Relaxed structures from a DFT study of an O vacancy holding one H in amorphous Ga2O3

They can include metastable forms and reference structures, such as a clean host or a free molecule. Learned potentials proposed many of the starting structures, and made any amorphous part.

A periodic cell (Ga72HO107, charge +1), relaxed in HSE06:
180
Lattice="12.9577 0 0 0 12.9577 0 0 0 12.9577" pbc="T T T"
O 3.459 0.524 0.001
Ga 9.077 2.093 0.147
O 8.005 7.223 0.252
O 10.34 9.061 0.301
O 11.643 12.398 0.273
H 0.421 6.815 0.36
Ga 7.988 11.957 0.363
O 4.871 10.954 0.532
Ga 3.951 2.149 0.647
O 2.38 3.155 0.671
O 0.035 7.662 0.655
O 2.785 8.027 0.701
Ga 0.438 11.884 0.703
O 10.535 3.076 0.84
O 8.024 3.449 0.821
Ga 6.242 3.838 0.864
Ga 9.56 4.719 0.924
O 11.391 5.573 0.915
O 5.721 8.309 0.858
O 9.122 0.533 0.989
O 6.201 5.504 1.643
Ga 1.315 8.578 1.645
O 0.917 10.319 1.621
O 9.101 11.155 1.72
Ga 4.232 8.281 1.84
O 6.805 12.341 1.844
Ga 10.546 12.538 1.921
O 5.271 2.462 1.96
Ga 1.689 4.149 2.065
Ga 8.04 7.106 2.075
Ga 10.22 9.701 2.092
Ga 5.342 11.246 2.303
O 0.665 12.717 2.324
Ga 11.498 3.038 2.366
O 9.064 5.599 2.426
O 0.368 2.916 2.518
O 11.532 10.925 2.547
Ga 12.032 6.08 2.575
O 0.953 5.785 2.652
O 9.069 8.486 2.804
O 11.34 1.267 2.859
O 4.353 9.771 2.948
O 4.123 6.88 3.026
O 4.521 12.768 2.985
O 11.86 7.799 3.105
Ga 5.77 1.196 3.174
Ga 8.054 12.171 3.248
Ga 0.536 1.256 3.337
O 3.03 4.36 3.271
Ga 5.701 5.992 3.345
Ga 0.346 11.085 3.309
O 1.906 8.31 3.394
O 11.214 4.528 3.466
Ga 2.431 6.408 3.732
O 7.129 7.102 3.676
O 7.476 0.994 3.836
O 9.785 12.443 3.806
O 2.281 1.43 4.032
O 6.925 10.995 4.064
O 2.138 11.298 4.08
Ga 9.513 4.978 4.192
Ga 2.949 9.646 4.16
Ga 3.197 12.79 4.26
Ga 3.372 2.948 4.389
O 8.132 3.833 4.549
Ga 10.901 0.642 4.612
Ga 8.75 8.029 4.611
O 4.898 1.925 4.706
Ga 11.806 8.587 4.717
O 5.38 4.939 4.804
O 12.897 10.095 4.841
O 12.723 0.454 4.882
Ga 8.265 2.044 5.129
O 9.747 6.519 5.139
O 10.143 9.326 5.074
O 2.679 6.566 5.521
O 9.969 1.729 5.71
Ga 6.684 4.14 5.842
Ga 7.284 10.747 5.809
O 4.165 12.578 5.813
O 2.932 3.778 5.918
O 7.689 8.761 5.878
O 3.58 9.527 5.855
Ga 4.042 5.441 6.106
Ga 5.529 1.028 6.329
O 12.792 2.845 6.319
O 11.911 7.752 6.334
O 6.933 2.367 6.361
O 10.273 4.364 6.544
Ga 0.419 1.036 6.587
Ga 0.437 10.5 6.605
O 6.776 12.637 6.617
Ga 11.028 6.087 6.657
Ga 4.388 10.985 6.669
O 4.851 7.144 6.754
Ga 10.15 9.914 6.805
O 8.829 11.203 6.765
Ga 6.27 8.264 6.897
O 5.94 10.122 6.937
O 1.167 12.134 6.924
O 12.836 5.626 7.11
Ga 3.17 8.081 7.065
O 1.352 8.971 7.057
Ga 11.05 2.68 7.221
O 7.396 5.122 7.192
O 4.891 4.287 7.347
O 11.667 10.868 7.348
O 2.059 1.509 7.416
Ga 3.362 2.972 7.544
Ga 0.456 7.365 7.489
O 11.823 0.85 7.611
Ga 0.542 4.01 7.604
O 4.618 1.575 7.886
Ga 7.951 12.367 8.012
Ga 9.053 4.713 8.067
Ga 2.416 12.813 8.14
O 2.219 6.87 8.156
O 9.815 8.928 8.299
O 3.733 11.538 8.287
O 2.187 4.143 8.435
O 10.225 6.199 8.398
O 9.577 2.88 8.46
Ga 11.277 12.319 8.465
O 6.921 8.03 8.635
Ga 6.157 4.713 8.675
O 12.286 3.288 8.838
O 4.147 8.742 8.793
O 9.549 0.02 8.881
O 12.575 7.936 9.083
Ga 8.247 9.18 9.246
O 7.644 10.927 9.332
O 7.082 0.593 9.408
O 7.878 4.857 9.54
Ga 2.781 5.688 9.472
Ga 10.711 7.634 9.477
Ga 5.438 1.514 9.586
O 4.851 5.9 9.582
Ga 3.663 10.285 9.645
Ga 5.393 7.68 9.658
Ga 9.475 1.689 9.809
O 1.627 12.727 9.778
O 5.612 3.335 9.891
O 1.854 9.976 9.872
O 11.889 11.784 10.164
Ga 0.979 8.37 10.27
Ga 12.566 2.582 10.471
O 4.213 0.561 10.599
O 9.208 8.423 10.64
Ga 0.69 11.239 10.609
Ga 7.589 12.209 10.649
O 11.109 1.435 10.827
O 2.072 6.999 10.816
O 2.995 4.412 10.86
O 4.734 10.706 11.047
Ga 8.132 4.286 11.216
O 11.453 7.044 11.246
Ga 2.355 0.64 11.297
O 1.263 2.152 11.25
O 8.603 2.426 11.306
Ga 4.849 4.498 11.287
O 5.998 8.098 11.316
O 0.009 9.501 11.472
Ga 10.947 12.634 11.544
O 12.72 4.15 11.556
O 9.165 12.23 11.63
Ga 1.635 3.91 12.03
O 6.649 5.036 11.988
O 9.648 4.972 12.02
Ga 11.46 5.377 12.012
O 1.314 12.119 12.125
Ga 4.777 12.337 12.127
O 6.618 12.693 12.11
O 4.404 6.017 12.43
Ga 11.8 8.464 12.372
Ga 8.692 8.723 12.369
Ga 5.713 9.652 12.399
O 7.545 10.171 12.491
O 5.061 3.14 12.558
Ga 2.6 6.366 12.584
Ga 6.115 6.741 12.762

A periodic cell (Ga72HO107, charge +1), relaxed in r2SCAN:
180
Lattice="12.9577 0 0 0 12.9577 0 0 0 12.9577" pbc="T T T"
Ga 9.115 2.021 0.041
O 3.416 0.545 0.064
Ga 6.194 6.481 0.187
O 11.714 12.268 0.185
O 10.38 8.946 0.308
O 8.07 7.081 0.364
Ga 8.083 11.841 0.358
O 10.61 3.025 0.601
O 2.361 3.325 0.601
O 2.984 8.326 0.576
O 4.888 10.952 0.589
Ga 0.522 11.876 0.648
Ga 3.889 2.178 0.681
O 0.086 7.548 0.659
O 9.206 0.447 0.842
O 8.075 3.35 0.824
O 5.779 8.237 0.802
Ga 9.613 4.643 0.9
O 11.402 5.5 0.893
Ga 6.292 3.634 0.96
Ga 1.361 8.561 1.455
O 0.959 10.308 1.549
O 6.261 5.318 1.731
O 9.217 11.042 1.69
O 6.913 12.293 1.821
Ga 4.339 8.352 1.889
Ga 10.612 12.474 1.87
O 5.213 2.437 2.023
Ga 1.682 4.166 2.119
Ga 10.425 9.576 2.136
Ga 11.473 2.903 2.177
Ga 12.288 6.485 2.234
Ga 8.301 6.957 2.194
O 0.912 12.702 2.245
O 1.267 5.945 2.317
Ga 5.459 11.258 2.363
O 11.593 1.082 2.493
O 0.332 3.003 2.527
O 9.217 5.38 2.519
O 11.587 10.994 2.607
O 11.832 8.253 2.867
O 9.121 8.449 2.861
O 4.255 6.869 2.961
O 4.495 9.784 3.029
O 4.569 12.765 3.022
Ga 0.523 1.234 3.216
O 2.045 8.34 3.214
Ga 0.401 11.068 3.239
Ga 5.699 1.25 3.323
O 3.055 4.324 3.287
Ga 8.101 12.225 3.263
Ga 5.77 5.931 3.415
H 11.927 5.644 3.529
Ga 2.54 6.455 3.619
O 10.544 3.151 3.739
O 7.227 6.983 3.703
O 9.781 12.749 3.662
O 7.372 0.965 3.964
O 2.267 1.445 3.993
O 6.996 10.979 4.043
Ga 2.975 9.661 4.115
O 2.16 11.295 4.05
Ga 3.172 12.8 4.233
Ga 10.807 1.172 4.348
Ga 9.548 4.647 4.333
Ga 3.282 2.964 4.476
O 7.939 3.766 4.65
Ga 11.834 8.63 4.647
Ga 8.812 7.92 4.659
O 12.599 0.683 4.794
O 4.838 1.994 4.827
O 0.024 10.079 4.815
O 5.29 4.94 4.863
O 9.785 6.366 5.082
O 10.154 9.269 5.125
Ga 8.172 1.998 5.284
O 2.681 6.647 5.424
O 3.558 9.549 5.826
Ga 7.311 10.661 5.783
O 4.127 12.589 5.811
O 9.841 1.566 5.893
Ga 6.554 4.09 5.92
O 7.732 8.661 5.922
O 2.81 3.847 5.98
Ga 3.947 5.476 6.138
O 11.989 7.665 6.186
Ga 5.464 0.997 6.413
O 12.688 2.879 6.38
Ga 0.343 1.062 6.502
O 6.842 2.334 6.544
O 10.193 4.307 6.486
Ga 11.025 6.037 6.577
Ga 0.454 10.495 6.574
Ga 4.416 10.98 6.648
O 6.702 12.582 6.658
O 4.824 7.127 6.827
Ga 10.158 9.886 6.839
O 8.815 11.155 6.762
O 1.151 12.157 6.814
Ga 6.284 8.201 6.91
O 5.945 10.056 6.884
Ga 3.136 8.133 7.043
O 1.344 8.957 7.09
Ga 10.942 2.605 7.216
O 7.308 5.157 7.205
O 12.79 5.579 7.164
O 2.011 1.532 7.314
O 11.685 10.832 7.345
O 4.801 4.293 7.399
Ga 0.459 7.312 7.425
Ga 3.29 2.972 7.571
O 11.864 0.868 7.695
Ga 0.447 3.963 7.702
O 4.521 1.548 7.963
Ga 8.992 4.721 8.04
Ga 7.935 12.325 7.995
Ga 2.41 12.838 8.025
O 2.246 6.766 8.064
O 3.759 11.593 8.248
O 10.187 6.191 8.319
O 9.821 8.93 8.366
Ga 11.273 12.302 8.427
O 9.493 2.881 8.462
O 2.096 4.05 8.571
Ga 6.109 4.734 8.706
O 6.846 8.041 8.727
O 4.057 8.856 8.662
O 9.529 12.936 8.847
O 12.16 3.321 8.936
O 12.572 7.881 9.025
Ga 8.242 9.162 9.304
O 7.578 10.891 9.312
O 7.095 0.603 9.437
Ga 2.762 5.634 9.444
O 7.841 4.892 9.539
Ga 10.699 7.564 9.483
Ga 5.213 7.724 9.532
Ga 5.441 1.532 9.614
O 4.776 5.914 9.619
Ga 3.657 10.377 9.636
O 1.661 12.696 9.689
Ga 9.353 1.641 9.768
O 1.853 9.98 9.823
O 5.565 3.361 9.929
O 11.892 11.765 10.122
Ga 0.935 8.395 10.203
Ga 12.448 2.509 10.502
Ga 0.68 11.231 10.553
O 4.24 0.617 10.68
O 9.114 8.267 10.669
Ga 7.541 12.149 10.653
O 2.156 7.091 10.766
O 10.993 1.382 10.857
O 2.977 4.493 10.964
O 4.727 10.848 11.038
Ga 2.389 0.546 11.239
O 1.197 1.998 11.194
Ga 8.145 4.292 11.199
O 11.484 7.013 11.206
O 8.514 2.412 11.26
O 4.982 8.224 11.288
Ga 4.856 4.487 11.376
O 0.014 9.473 11.447
Ga 10.914 12.54 11.525
O 12.806 4.121 11.589
O 9.158 12.019 11.574
Ga 1.65 3.666 11.866
O 6.658 5.033 11.992
O 9.668 4.959 11.983
Ga 11.508 5.365 12.009
Ga 3.455 7.336 12.051
O 1.416 12.046 12.056
Ga 4.799 12.386 12.214
O 6.656 12.648 12.155
Ga 11.906 8.372 12.434
Ga 8.732 8.613 12.438
Ga 5.63 9.666 12.393
O 7.492 10.005 12.4
O 5.083 3.087 12.598
O 4.427 5.93 12.642

A periodic cell (Ga72HO107, charge +1), relaxed in HSE06:
180
Lattice="12.9577 0 0 0 12.9577 0 0 0 12.9577" pbc="T T T"
Ga 9.121 2.023 0.049
O 3.432 0.549 0.054
Ga 6.2 6.471 0.188
O 11.713 12.263 0.193
O 10.382 8.934 0.307
O 8.069 7.088 0.374
Ga 8.088 11.835 0.352
O 10.606 3.031 0.624
O 2.37 3.333 0.61
O 2.985 8.315 0.574
O 4.886 10.949 0.57
Ga 3.892 2.181 0.673
O 0.09 7.553 0.667
Ga 0.516 11.874 0.66
O 9.208 0.447 0.839
O 8.072 3.356 0.801
O 5.769 8.228 0.777
Ga 9.616 4.648 0.897
O 11.387 5.525 0.884
Ga 6.292 3.631 0.956
Ga 1.369 8.562 1.452
O 0.955 10.304 1.551
O 6.25 5.31 1.726
O 9.226 11.04 1.678
O 6.918 12.268 1.813
Ga 4.344 8.343 1.877
Ga 10.61 12.468 1.871
O 5.223 2.42 2.004
Ga 1.682 4.16 2.13
Ga 10.427 9.573 2.131
Ga 11.477 2.896 2.189
Ga 12.286 6.488 2.232
Ga 8.315 6.969 2.198
O 1.263 5.934 2.336
Ga 5.451 11.256 2.339
O 0.895 12.691 2.259
O 11.591 1.078 2.5
O 0.337 2.99 2.521
O 9.208 5.38 2.511
O 11.586 10.986 2.607
O 11.831 8.247 2.875
O 9.133 8.451 2.876
O 4.257 6.867 2.955
O 4.503 9.778 3.011
O 4.572 12.755 3.015
Ga 0.524 1.228 3.223
O 2.058 8.34 3.207
Ga 0.399 11.054 3.241
Ga 5.697 1.241 3.311
O 3.057 4.31 3.289
Ga 8.099 12.226 3.255
Ga 5.775 5.935 3.409
H 11.916 5.624 3.514
Ga 2.545 6.457 3.617
O 10.548 3.156 3.741
O 7.227 6.99 3.688
O 9.777 12.748 3.654
O 7.376 0.975 3.934
O 2.271 1.432 3.987
O 2.167 11.286 4.042
Ga 2.99 9.66 4.103
O 7.007 10.993 4.052
Ga 3.178 12.792 4.227
Ga 10.805 1.166 4.342
Ga 9.551 4.654 4.322
Ga 3.284 2.949 4.471
O 7.948 3.773 4.647
Ga 8.808 7.923 4.672
Ga 11.835 8.626 4.651
O 12.596 0.716 4.803
O 4.833 1.972 4.809
O 0.013 10.083 4.821
O 5.31 4.95 4.863
O 9.777 6.363 5.084
O 10.162 9.246 5.159
Ga 8.163 2.002 5.259
O 2.694 6.635 5.42
O 3.548 9.544 5.819
Ga 7.303 10.691 5.79
O 4.133 12.58 5.8
O 9.83 1.573 5.872
Ga 6.569 4.098 5.917
O 7.713 8.677 5.911
O 2.834 3.835 5.971
Ga 3.963 5.472 6.131
O 12.026 7.615 6.149
Ga 5.462 0.995 6.404
O 12.68 2.887 6.42
Ga 0.33 1.072 6.517
O 6.835 2.337 6.511
O 10.191 4.311 6.487
Ga 11.029 6.028 6.58
Ga 0.439 10.493 6.579
Ga 4.389 10.976 6.647
O 6.719 12.599 6.65
O 4.826 7.141 6.82
O 8.807 11.163 6.778
O 1.126 12.157 6.824
Ga 6.272 8.231 6.909
Ga 10.144 9.899 6.853
O 5.932 10.079 6.875
Ga 3.131 8.128 7.034
O 1.334 8.958 7.09
Ga 10.924 2.602 7.187
O 7.313 5.138 7.217
O 12.774 5.575 7.223
O 2.002 1.526 7.325
O 4.801 4.303 7.4
Ga 0.457 7.309 7.432
O 11.674 10.835 7.357
Ga 3.286 2.974 7.564
O 11.839 0.865 7.685
Ga 0.429 3.962 7.752
O 4.524 1.561 7.946
Ga 8.997 4.722 8.045
Ga 7.926 12.339 8.008
Ga 2.375 12.831 8.039
O 2.242 6.775 8.065
O 3.727 11.591 8.24
O 10.179 6.198 8.314
O 9.816 8.929 8.37
Ga 11.265 12.305 8.437
O 9.52 2.887 8.463
O 2.107 4.058 8.563
O 4.053 8.863 8.65
Ga 6.109 4.726 8.706
O 6.835 8.066 8.724
O 9.524 12.952 8.869
O 12.18 3.306 8.99
O 12.568 7.892 9.026
Ga 8.241 9.165 9.308
O 7.597 10.897 9.322
O 7.055 0.58 9.427
Ga 2.769 5.639 9.437
O 7.843 4.865 9.541
Ga 10.698 7.565 9.478
Ga 5.205 7.73 9.52
Ga 5.425 1.529 9.603
O 4.778 5.921 9.61
Ga 3.652 10.377 9.631
O 1.649 12.698 9.707
Ga 9.425 1.662 9.78
O 1.853 9.984 9.845
O 5.554 3.359 9.926
O 11.891 11.767 10.129
Ga 0.934 8.399 10.201
Ga 12.473 2.506 10.548
Ga 0.677 11.23 10.569
Ga 7.549 12.167 10.65
O 4.229 0.619 10.674
O 9.114 8.269 10.668
O 2.159 7.1 10.761
O 11.021 1.374 10.883
O 2.975 4.507 10.963
O 4.724 10.853 11.025
O 1.22 2.008 11.22
Ga 8.148 4.284 11.203
O 11.486 7.008 11.201
Ga 2.389 0.544 11.251
O 8.545 2.406 11.256
O 4.963 8.244 11.267
Ga 4.857 4.491 11.37
O 0.007 9.466 11.447
Ga 10.914 12.528 11.535
O 12.816 4.119 11.63
O 9.158 12.023 11.579
Ga 1.665 3.68 11.879
O 9.675 4.947 11.981
O 6.664 5.032 11.985
Ga 11.509 5.366 12.009
Ga 3.461 7.344 12.039
O 1.402 12.054 12.068
Ga 4.803 12.384 12.198
O 6.657 12.639 12.153
Ga 11.908 8.361 12.435
Ga 8.734 8.609 12.436
Ga 5.633 9.668 12.378
O 7.493 9.996 12.403
O 5.078 3.102 12.6
O 4.44 5.942 12.618
